Relaxed structures from a DFT study of these cases:
- interstitial F in TaSi2 (P6222)
- a neutral Si vacancy in TaSi2 (P6222)
- F trapped at a vacancy of Si in TaSi2 (P6222)
- a neutral Ta vacancy in TaSi2 (P6222)
- F trapped at a vacancy of Ta in TaSi2 (P6222)
- F migration by the interstitial mechanism in TaSi2 (P6222)

They can include metastable forms, forms that only their symmetry keeps from distorting, and reference structures, such as a clean host or a free molecule. Many lattices were held, and may come from another functional. Learned potentials proposed many of the starting structures, and made any amorphous part.

A supercell (1 F, 107 Si and 54 Ta atoms), relaxed in r2SCAN:
162
Lattice="0 0 13.1182 14.3445 0 0 -7.1723 12.4227 0" pbc="T T T"
F 0.777 1.04 0.883
Si 5.908 0.642 1.097
Si 10.691 0.655 1.093
Ta -1.165 2.055 1.092
Ta 3.668 2.131 1.093
Ta 8.368 2.066 1.096
Si 6.05 3.489 1.097
Si 10.822 3.489 1.096
Si 1.331 3.565 1.103
Si -1.253 4.78 1.099
Si 3.549 4.821 1.1
Si 8.315 4.798 1.096
Ta -3.579 6.207 1.091
Ta 1.216 6.227 1.094
Ta 5.982 6.213 1.092
Si -1.127 7.627 1.094
Si 3.648 7.631 1.091
Si 8.436 7.641 1.085
Si 1.132 8.945 1.092
Si 5.922 8.929 1.09
Si -3.643 8.95 1.093
Ta 8.364 10.305 1.07
Ta -1.203 10.355 1.09
Ta 3.587 10.351 1.089
Si 5.957 11.691 1.089
Si -3.642 11.824 1.086
Si 1.252 11.764 1.09
Si 7.196 11.171 3.21
Ta 11.952 0.006 3.278
Si 4.787 1.306 3.286
Si 9.563 1.309 3.285
Si 2.366 2.752 3.257
Si 7.178 2.828 3.286
Si 11.959 2.828 3.271
Ta 0.01 4.133 3.282
Ta 4.786 4.137 3.281
Ta 9.567 4.139 3.283
Si 2.394 5.447 3.284
Si -2.386 5.452 3.281
Si 7.175 5.454 3.281
Si -0.001 6.966 3.281
Si 4.783 6.97 3.278
Si 9.563 6.971 3.275
Ta -2.389 8.278 3.278
Ta 2.387 8.275 3.28
Ta 7.171 8.285 3.278
Si -4.784 9.585 3.272
Si -0.003 9.591 3.277
Si 4.783 9.584 3.272
Si -2.408 11.13 3.257
Si 2.395 11.115 3.279
Ta -4.783 12.416 3.332
Ta 0.008 12.419 3.282
Si -0.017 1.328 3.385
Ta 5.979 10.362 5.44
Si 3.637 0.665 5.47
Si 8.426 0.656 5.47
Si 13.198 0.668 5.476
Ta 1.197 2.084 5.514
Ta 5.982 2.07 5.469
Ta 10.759 2.071 5.47
Si -1.25 3.489 5.476
Si 3.521 3.482 5.459
Si 8.309 3.484 5.469
Si 1.254 4.793 5.473
Si 6.036 4.794 5.467
Si 10.821 4.795 5.469
Ta -1.196 6.212 5.47
Ta 3.587 6.214 5.466
Ta 8.37 6.21 5.466
Si -3.647 7.626 5.462
Si 1.135 7.627 5.465
Si 5.92 7.626 5.463
Si -1.137 8.939 5.463
Si 3.646 8.941 5.46
Si 8.423 8.943 5.458
Ta -3.594 10.364 5.451
Ta 1.191 10.355 5.464
Si -6.04 11.773 5.474
Si -1.259 11.765 5.462
Si 3.526 11.765 5.464
Ta 5.979 6.213 7.648
Si -1.133 7.627 7.65
Si 3.649 7.627 7.649
Si 8.435 7.629 7.646
Si -3.641 8.938 7.646
Si 1.134 8.936 7.65
Si 5.917 8.943 7.638
Ta 3.587 10.353 7.649
Si -3.522 11.766 7.642
Si 6.032 11.759 7.65
Si 1.123 0.643 7.659
Si 5.914 0.656 7.655
Si 10.696 0.653 7.653
Ta -1.197 2.071 7.661
Ta 3.583 2.07 7.663
Ta 8.368 2.07 7.655
Si 1.26 3.494 7.672
Si 6.039 3.485 7.655
Si 10.825 3.485 7.657
Si -1.251 4.794 7.656
Si 3.527 4.792 7.651
Si 8.307 4.794 7.652
Ta -3.58 6.211 7.652
Ta 1.197 6.213 7.655
Ta -5.973 10.349 7.653
Ta -1.195 10.352 7.651
Si 1.256 11.767 7.651
Si 9.563 1.305 9.842
Si 7.171 2.829 9.844
Si 11.954 2.828 9.848
Ta 4.779 4.138 9.843
Ta 9.56 4.14 9.839
Si -2.39 5.444 9.842
Si 7.171 5.45 9.838
Si 2.39 5.451 9.838
Si -0.003 6.967 9.84
Si 4.782 6.967 9.835
Si 9.564 6.966 9.837
Ta -2.39 8.274 9.835
Ta 2.387 8.275 9.836
Ta 7.169 8.275 9.827
Si -4.775 9.583 9.831
Si 0 9.587 9.834
Si 4.777 9.583 9.829
Si -2.391 11.114 9.836
Si 2.387 11.108 9.836
Si 7.179 11.1 9.841
Ta -4.773 12.419 9.82
Ta 0.002 12.419 9.84
Ta 4.78 12.411 9.838
Si 0.009 1.315 9.852
Si 4.778 1.301 9.853
Si 2.386 2.81 9.857
Ta -0.001 4.125 9.855
Si 13.166 0.641 12.014
Si 8.42 0.657 12.027
Ta 5.966 2.073 12.034
Ta 10.761 2.068 12.034
Si -1.258 3.475 12.041
Si 3.526 3.493 12.023
Si 8.309 3.481 12.028
Si 1.247 4.802 12.023
Si 6.039 4.799 12.023
Si 10.816 4.792 12.025
Ta -1.203 6.207 12.029
Ta 3.584 6.215 12.021
Ta 8.374 6.203 12.025
Si -3.639 7.622 12.024
Si 1.131 7.627 12.022
Si 5.918 7.618 12.016
Si -1.138 8.937 12.022
Si 3.651 8.937 12.015
Si 8.433 8.928 12.001
Ta -3.578 10.347 12.019
Ta 5.974 10.33 12.012
Ta 1.182 10.356 12.019
Si -6.012 11.696 11.971
Si -1.264 11.767 12.024
Si 3.51 11.766 12.022
Si 3.592 0.658 12.056
Ta 1.165 2.043 12.089

A supercell (108 Si and 53 Ta atoms), relaxed in r2SCAN:
161
Lattice="0 0 13.1182 14.3445 0 0 -7.1723 12.4227 0" pbc="T T T"
Si 5.907 0.661 1.088
Si 10.705 0.654 1.089
Ta -1.167 2.066 1.105
Ta 3.587 2.086 1.064
Ta 8.371 2.069 1.092
Si 1.264 3.478 1.098
Si 6.031 3.481 1.093
Si 10.837 3.478 1.097
Si -1.25 4.796 1.091
Si 3.523 4.801 1.098
Si 8.308 4.793 1.093
Ta 1.193 6.219 1.095
Ta 5.977 6.212 1.094
Ta 10.76 6.205 1.095
Si -1.141 7.627 1.091
Si 3.646 7.63 1.093
Si 8.431 7.622 1.098
Si -3.655 8.945 1.098
Si 1.117 8.945 1.098
Si 5.923 8.942 1.093
Ta 8.367 10.337 1.064
Ta -1.223 10.357 1.105
Ta 3.583 10.355 1.092
Si 1.249 11.77 1.089
Si 6.046 11.762 1.088
Si 1.288 0.635 1.178
Si -3.679 11.788 1.178
Ta 7.15 0.002 3.28
Si 0.078 1.253 3.295
Si 4.704 1.257 3.264
Si 9.564 1.303 3.28
Si 2.392 2.802 3.28
Si 7.15 2.815 3.272
Si 11.976 2.814 3.287
Ta 0.001 4.15 3.275
Ta 9.563 4.133 3.279
Ta 4.78 4.151 3.285
Si -2.388 5.446 3.28
Si 2.392 5.433 3.278
Si 7.17 5.449 3.278
Si -0.003 6.978 3.28
Si 4.783 6.975 3.278
Si 9.562 6.99 3.278
Ta -2.392 8.274 3.275
Ta 2.391 8.29 3.279
Ta 7.174 8.272 3.285
Si -4.783 9.621 3.28
Si -0.022 9.609 3.287
Si 4.803 9.608 3.272
Si 2.39 11.121 3.28
Si -2.469 11.171 3.295
Si 7.25 11.166 3.264
Ta 4.803 12.421 3.28
Si 3.491 0.637 5.378
Si -5.882 11.787 5.378
Si 8.418 0.655 5.469
Si 13.213 0.662 5.472
Ta 1.194 2.087 5.494
Ta 5.951 2.065 5.452
Ta 10.755 2.068 5.466
Si -1.247 3.48 5.464
Si 3.521 3.477 5.46
Si 8.293 3.477 5.46
Si 1.258 4.802 5.461
Si 6.03 4.797 5.466
Si 10.814 4.794 5.465
Ta -1.195 6.212 5.464
Ta 3.589 6.218 5.463
Ta 8.365 6.206 5.463
Si -3.648 7.621 5.461
Si 1.14 7.63 5.465
Si 5.924 7.627 5.466
Si -1.143 8.943 5.464
Si 3.661 8.946 5.46
Si 8.433 8.947 5.46
Ta -3.584 10.336 5.494
Ta 1.198 10.355 5.466
Ta 6.003 10.358 5.452
Si -1.259 11.761 5.472
Si 3.536 11.768 5.469
Si 1.134 0.637 7.641
Si 5.898 0.656 7.646
Ta 3.589 2.069 7.648
Si 6.032 3.477 7.646
Si 10.823 3.485 7.65
Si 3.526 4.797 7.646
Si 8.305 4.793 7.65
Si 3.649 7.63 7.65
Si 8.428 7.627 7.646
Si 1.131 8.938 7.65
Si 5.922 8.946 7.646
Ta 8.365 10.355 7.648
Si -3.525 11.786 7.641
Si 6.055 11.767 7.646
Si 10.697 0.654 7.652
Ta -1.193 2.071 7.657
Ta 8.363 2.069 7.651
Si 1.261 3.488 7.658
Si -1.255 4.797 7.652
Ta -3.585 6.208 7.652
Ta 1.194 6.216 7.652
Ta 5.977 6.212 7.651
Si -1.136 7.627 7.652
Si -3.651 8.936 7.658
Ta -1.198 10.352 7.657
Ta 3.591 10.354 7.651
Si 1.256 11.769 7.652
Ta 2.391 0 9.839
Ta 7.17 0 9.839
Ta 11.956 0.001 9.839
Si 0.012 1.308 9.834
Si 4.77 1.307 9.844
Si 9.563 1.311 9.839
Si 2.391 2.825 9.838
Si 7.17 2.832 9.835
Si 11.956 2.832 9.842
Ta 0.001 4.141 9.84
Ta 4.782 4.141 9.838
Ta 9.563 4.14 9.838
Si -2.389 5.449 9.84
Si 2.391 5.447 9.839
Si 7.172 5.449 9.838
Si -0.002 6.974 9.84
Si 4.782 6.974 9.838
Si 9.563 6.976 9.839
Ta -2.392 8.282 9.84
Ta 2.39 8.284 9.838
Ta 7.172 8.283 9.838
Si -4.781 9.598 9.838
Si -0.002 9.591 9.842
Si 4.783 9.591 9.835
Si -2.403 11.115 9.834
Si 2.39 11.112 9.839
Si 7.183 11.116 9.844
Si 3.645 0.639 12.035
Si 8.427 0.657 12.024
Si 13.226 0.657 12.029
Ta 1.193 2.069 12.027
Ta 5.975 2.072 12.019
Ta 10.765 2.068 12.026
Si -1.245 3.477 12.03
Si 3.524 3.487 12.017
Si 8.306 3.484 12.025
Si 1.254 4.798 12.029
Si 6.034 4.798 12.024
Si 10.819 4.794 12.025
Ta -1.195 6.212 12.025
Ta 3.587 6.216 12.024
Ta 8.367 6.208 12.024
Si -3.645 7.625 12.029
Si 1.134 7.63 12.025
Si 5.92 7.625 12.024
Si -1.145 8.947 12.03
Si 3.647 8.94 12.025
Si 8.43 8.937 12.017
Ta -3.584 10.354 12.027
Ta 1.188 10.355 12.025
Ta 5.978 10.352 12.019
Si -6.036 11.785 12.035
Si -1.272 11.766 12.029
Si 3.527 11.767 12.024

A supercell (1 F, 108 Si and 53 Ta atoms), relaxed in r2SCAN:
162
Lattice="0 0 13.1182 14.3445 0 0 -7.1723 12.4227 0" pbc="T T T"
Ta 8.364 10.292 1
Si 1.282 0.668 1.051
Si 5.895 0.657 1.088
Si 10.698 0.654 1.094
Ta -1.156 2.062 1.11
Ta 3.576 2.087 1.065
Ta 8.366 2.066 1.09
Si 1.263 3.494 1.099
Si 6.027 3.482 1.091
Si 10.831 3.483 1.089
Si -1.256 4.799 1.085
Si 3.524 4.801 1.096
Si 8.303 4.788 1.089
Ta 1.198 6.227 1.09
Ta 5.973 6.208 1.093
Ta 10.762 6.197 1.088
Si -1.137 7.628 1.087
Si 3.642 7.629 1.093
Si 8.433 7.607 1.09
Si -3.646 8.93 1.082
Si 5.918 8.929 1.08
Si 1.118 8.951 1.098
Ta -1.227 10.356 1.105
Ta 3.584 10.358 1.092
Si 1.247 11.771 1.091
Si 6.081 11.793 1.095
Si -3.701 11.779 1.169
Si 7.063 10.974 3.192
Ta 7.139 0.001 3.28
Ta 11.97 0.016 3.283
Si 4.696 1.264 3.265
Si 9.555 1.312 3.279
Si 2.365 2.8 3.281
Si 7.145 2.813 3.27
Si 11.945 2.853 3.28
Ta 4.775 4.14 3.284
Ta 9.555 4.136 3.278
Ta -0.009 4.216 3.279
Si 2.398 5.444 3.277
Si 7.164 5.441 3.276
Si -2.4 5.463 3.282
Si -0.006 6.981 3.28
Si 4.783 6.971 3.277
Si 9.564 6.976 3.275
Ta -2.388 8.27 3.274
Ta 2.389 8.288 3.278
Ta 7.186 8.266 3.275
Si -4.75 9.555 3.261
Si -0.022 9.612 3.287
Si 4.766 9.579 3.283
Si 2.39 11.119 3.282
Si -2.481 11.154 3.294
Si -0.093 1.558 3.367
F -5.928 12.083 3.365
Si 3.482 0.631 5.387
Ta 6.023 10.366 5.448
Si 13.271 0.63 5.457
Si 8.417 0.655 5.467
Ta 1.198 2.108 5.524
Ta 5.943 2.066 5.45
Ta 10.756 2.07 5.462
Si -1.255 3.493 5.47
Si 3.517 3.48 5.459
Si 8.289 3.476 5.459
Si 1.264 4.812 5.465
Si 6.028 4.798 5.463
Si 10.806 4.798 5.463
Ta -1.2 6.216 5.466
Ta 3.594 6.227 5.464
Ta 8.363 6.204 5.462
Si -3.649 7.624 5.464
Si 1.139 7.635 5.467
Si 5.93 7.632 5.464
Si -1.143 8.944 5.464
Si 3.658 8.948 5.468
Si 8.437 8.96 5.461
Ta -3.587 10.335 5.501
Ta 1.197 10.359 5.467
Si -1.269 11.762 5.471
Si 3.533 11.771 5.464
Si -5.88 11.806 5.574
Si 5.902 0.657 7.647
Si 10.699 0.656 7.647
Ta 8.363 2.071 7.648
Ta 13.149 2.066 7.646
Si 6.032 3.479 7.646
Si 10.819 3.484 7.647
Si 3.529 4.802 7.645
Si 8.304 4.791 7.648
Ta 5.978 6.212 7.649
Ta 10.76 6.205 7.65
Si 8.43 7.619 7.646
Si 5.921 8.948 7.649
Si 1.136 0.661 7.692
Ta 3.592 2.073 7.651
Si 1.264 3.503 7.665
Si -1.255 4.799 7.654
Ta 1.196 6.223 7.653
Si -1.135 7.629 7.653
Si 3.652 7.633 7.653
Si -3.652 8.934 7.665
Si 1.132 8.943 7.651
Ta 8.366 10.339 7.696
Ta -1.199 10.353 7.656
Ta 3.591 10.359 7.653
Si -3.521 11.783 7.653
Si 1.258 11.771 7.653
Si 6.049 11.759 7.656
Ta 2.397 0 9.845
Ta 7.171 0 9.839
Ta 11.951 0.005 9.838
Si -0.003 1.313 9.836
Si 4.774 1.307 9.843
Si 9.564 1.312 9.837
Si 2.397 2.835 9.832
Si 7.169 2.829 9.833
Si 11.955 2.83 9.836
Ta 0 4.146 9.839
Ta 4.783 4.141 9.837
Ta 9.562 4.138 9.837
Si -2.389 5.448 9.836
Si 7.17 5.444 9.835
Si 2.393 5.452 9.838
Si 0 6.979 9.838
Si 4.783 6.976 9.837
Si 9.563 6.971 9.834
Ta -2.387 8.28 9.839
Ta 2.394 8.288 9.838
Ta 7.173 8.28 9.834
Si -0.003 9.595 9.843
Si 4.783 9.597 9.841
Si -2.396 11.115 9.837
Si 2.391 11.114 9.839
Si -4.774 9.59 9.851
Si 7.171 11.12 9.851
Si 3.651 0.64 12.033
Si 8.428 0.656 12.023
Si 13.221 0.665 12.019
Ta 1.191 2.087 11.998
Ta 5.973 2.071 12.019
Ta 10.767 2.066 12.026
Si -1.243 3.478 12.027
Si 3.522 3.49 12.015
Si 8.305 3.478 12.023
Si 1.256 4.809 12.025
Si 6.035 4.796 12.022
Si 10.821 4.792 12.017
Ta -1.194 6.212 12.021
Ta 3.586 6.22 12.024
Ta 8.371 6.197 12.016
Si -3.641 7.615 12.023
Si 1.135 7.634 12.024
Si 5.92 7.623 12.019
Si -1.142 8.946 12.028
Si 3.65 8.942 12.027
Si 8.436 8.915 12.006
Ta -3.581 10.353 12.023
Ta 1.191 10.357 12.025
Ta 5.983 10.356 12.03
Si -6.036 11.781 12.008
Si -1.27 11.766 12.028
Si 3.527 11.769 12.026
